Relaxed structures from a DFT study of the gas-phase ligand exchange VOCl3 + BH3 → VH(O)Cl2 + BH2Cl

They can include metastable forms and fragments. Learned potentials proposed many of the starting structures.

An intermediate (1 B, 3 Cl, 3 H, 1 O and 1 V atoms, singlet), relaxed in ωB97X-D3(BJ):
9
pbc="F F F"
V 0.606 0.772 0.434
Cl 0.976 -0.765 -1.256
Cl -0.18 0.795 2.434
Cl 2.73 0.987 0.73
O 0.115 2.036 -0.261
B -0.826 -0.993 -0.691
H -1.579 -0.57 -1.516
H -0.962 -2.071 -0.194
H -0.88 -0.191 0.319
